Relaxed surfaces of N3Hf4Sn2 (C2/m)

Miller indices refer to the conventional cell with roughly a = 5.6 Å, b = 3.2 Å, c = 15.5 Å, beta = 93.4°. A slab's termination, or an adsorbate's site, needn't be the most stable one. Unless it was free, the lattice is the bulk crystal's, which may come from another functional.

A (001) slab (4 Hf, 3 N and 2 Sn atoms), relaxed in r2SCAN:
9
Lattice="3.2048 0 0 -1.6024 2.815 0 0 0 27.6007" pbc="T T F"
Sn 1.602 0.965 7.399
Hf 0 0.008 9.956
N 0 1.884 11.221
Hf 1.602 0.941 12.456
N 0 0 13.8
Hf 0 1.874 15.145
N 1.602 0.931 16.38
Hf 1.602 2.807 17.644
Sn 0 1.85 20.202

A (11-3) slab (20 Hf, 15 N and 10 Sn atoms), relaxed in r2SCAN with the first 13 atoms held:
45
Lattice="3.2392 0 0 0.9252 17.4118 0 0 0 26.3719" pbc="T T F"
N 3.323 5.653 11.191
Hf 1.71 7.232 11.426
Hf 1.005 16.5 12.464
N 1.707 0.667 12.699
Sn 2.593 13.902 12.731
Hf 3.33 2.171 12.97
N 1.722 3.792 13.186
Hf 3.353 5.413 13.402
Sn 1.777 11.094 13.64
N 1.737 6.917 13.673
Hf 3.364 8.496 13.908
Hf 1.734 0.352 14.946
N 0.121 1.931 15.18
Sn 1.96 11.399 7.178
Hf 0.903 14.123 7.604
N 2.546 15.604 7.693
Hf 0.96 17.095 8.127
N 1.672 1.296 8.234
Sn 1.775 8.42 8.439
Hf 3.311 2.838 8.594
N 1.703 4.364 8.642
Hf 3.333 5.895 8.983
Hf 2.603 15.203 10.037
Sn 0.993 12.515 10.052
N 0.985 16.801 10.233
Hf 1.687 0.908 10.517
N 3.315 2.52 10.711
Hf 1.705 4.15 10.938
Sn 3.329 9.778 11.046
Sn 1.04 15.218 15.326
Hf 1.739 3.434 15.434
N 3.368 5.064 15.661
Hf 1.757 6.676 15.855
N 3.384 8.195 16.139
Hf 1.766 9.793 16.335
Sn 3.377 12.48 16.32
Hf 0.111 1.689 17.388
N 1.742 3.22 17.73
Hf 3.372 4.746 17.778
Sn 2.594 16.576 17.933
N 1.772 6.288 18.138
Hf 3.409 7.901 18.245
N 1.824 9.391 18.679
Hf 3.467 10.873 18.768
Sn 2.409 13.597 19.194

A (101) slab (16 Hf, 12 N and 8 Sn atoms), relaxed in r2SCAN with the first 12 atoms held:
36
Lattice="3.2048 0 0 0 16.8402 0 0 0 24.9889" pbc="T T F"
Hf 1.602 13.046 10.856
N 0 14.651 11.198
Hf 1.602 16.257 11.539
N 0 0.906 11.938
Sn 0 5.071 12.197
Hf 1.602 2.471 12.302
Hf 0 11.086 12.687
Sn 1.602 8.486 12.792
N 1.602 12.651 13.051
Hf 0 14.141 13.45
N 1.602 15.746 13.791
Hf 0 0.511 14.133
Sn 1.602 6.39 7.319
Hf 0 9.03 7.704
N 1.602 10.537 7.851
Hf 0 11.981 8.386
N 1.602 13.602 8.619
Hf 0 15.112 9.1
Sn 1.602 3.796 9.247
N 1.602 16.629 9.286
Hf 0 1.293 9.728
Sn 0 7.282 10.118
Hf 1.602 9.972 10.168
N 0 11.551 10.476
N 1.602 2.006 14.513
Hf 0 3.585 14.821
Sn 1.602 6.275 14.871
Hf 1.602 12.264 15.261
Sn 0 9.761 15.742
N 0 13.769 15.703
Hf 1.602 15.285 15.888
N 0 16.796 16.37
Hf 1.602 1.576 16.603
N 0 3.02 17.138
Hf 1.602 4.527 17.285
Sn 0 7.167 17.67

A (11-1) slab (16 Hf, 12 N and 8 Sn atoms), relaxed in r2SCAN with the first 16 atoms held:
36
Lattice="3.2392 0 0 0.8569 15.6897 0 0 0 28.7452" pbc="T T F"
Hf 2.534 15.048 12.278
Hf 3.296 4.648 12.415
N 0.068 0.828 12.995
Sn 1.708 7.197 12.982
Sn 2.524 10.148 13.009
Hf 0.937 12.697 13.576
Hf 1.699 2.297 13.713
N 2.564 14.121 14.299
N 3.323 3.638 14.446
Hf 0.948 15.462 15.032
Hf 1.71 5.062 15.169
N 1.722 1.242 15.75
Sn 3.362 7.611 15.737
Sn 0.939 10.562 15.763
Hf 2.591 13.111 16.331
Hf 3.353 2.711 16.468
Sn 2.485 10.024 6.717
Hf 0.903 12.14 8.179
N 2.526 13.474 8.791
Hf 0.914 14.735 9.658
Sn 1.072 9.701 9.943
N 1.677 0.518 10.279
Hf 2.544 12.3 10.853
Hf 3.305 1.851 11.105
N 0.924 13.716 11.545
N 1.684 3.301 11.625
N 0.963 14.458 17.12
N 1.723 4.043 17.201
Hf 1.724 0.218 17.641
Hf 3.343 5.459 17.892
N 0.114 1.552 18.466
Sn 1.575 8.058 18.802
Hf 1.734 3.024 19.087
N 3.36 4.286 19.954
Hf 1.744 5.619 20.567
Sn 3.401 7.735 22.028

A (22-3) slab (32 Hf, 24 N and 16 Sn atoms), relaxed in r2SCAN with the first 32 atoms held:
72
Lattice="3.2392 0 0 0.1283 31.9124 0 0 0 28.7701" pbc="T T F"
Hf 0.937 13.176 11.908
N 0.94 19.856 12.203
N 0.068 1.3 12.354
N 2.564 14.656 12.505
Hf 2.567 21.337 12.8
Hf 1.699 2.826 12.942
Sn 1.796 26.868 12.917
Hf 0.948 16.056 13.12
Sn 0.98 23.926 13.145
Hf 0.209 29.457 13.262
N 0.084 4.225 13.557
N 2.579 17.581 13.708
N 1.835 30.937 13.859
Hf 1.71 5.706 14.154
Sn 0.939 11.237 14.271
Hf 0.971 19.107 14.296
Hf 0.091 0.425 14.474
Sn 0.123 8.294 14.499
Hf 2.591 13.826 14.616
N 2.594 20.506 14.911
N 1.722 1.95 15.062
N 0.978 15.306 15.213
Hf 0.982 21.987 15.508
Sn 0.21 27.518 15.625
Hf 0.114 3.476 15.651
Hf 2.602 16.706 15.828
Sn 2.634 24.576 15.854
Hf 1.862 30.107 15.971
N 1.737 4.875 16.265
N 0.994 18.231 16.416
N 0.25 31.588 16.567
Hf 0.125 6.356 16.862
Sn 1.767 26.193 6.669
Hf 0.188 28.422 7.952
Sn 0.901 10.326 8.36
N 1.811 29.805 8.447
Hf 0.2 31.132 9.205
Hf 2.546 12.757 9.292
N 1.692 0.735 9.682
N 0.935 14.167 9.751
Sn 0.371 26.148 9.915
Hf 0.076 2.127 10.377
Hf 2.557 15.489 10.528
Hf 1.825 28.819 10.6
N 1.701 3.598 10.783
N 0.939 17.022 11.014
N 0.209 30.302 11.167
Sn 2.357 10.519 11.301
Hf 0.085 4.982 11.478
Sn 1.709 7.508 11.528
Hf 2.567 18.405 11.737
Hf 1.826 31.697 11.815
Hf 1.734 1.127 17.033
Hf 2.603 19.747 16.955
Sn 2.592 12.024 17.242
Hf 0.977 14.55 17.292
Sn 1.944 9.012 17.469
N 0.981 21.142 17.604
N 0.123 2.51 17.756
N 2.6 15.934 17.987
Hf 1.744 4.043 18.242
Hf 2.605 22.625 18.17
Hf 0.986 17.405 18.393
Sn 0.819 25.296 18.855
N 0.127 5.364 19.019
N 2.609 18.796 19.088
Hf 1.755 6.774 19.478
Hf 0.99 20.312 19.565
N 2.618 21.639 20.324
Sn 0.161 9.206 20.41
Hf 1.002 23.022 20.818
Sn 2.662 25.251 22.102
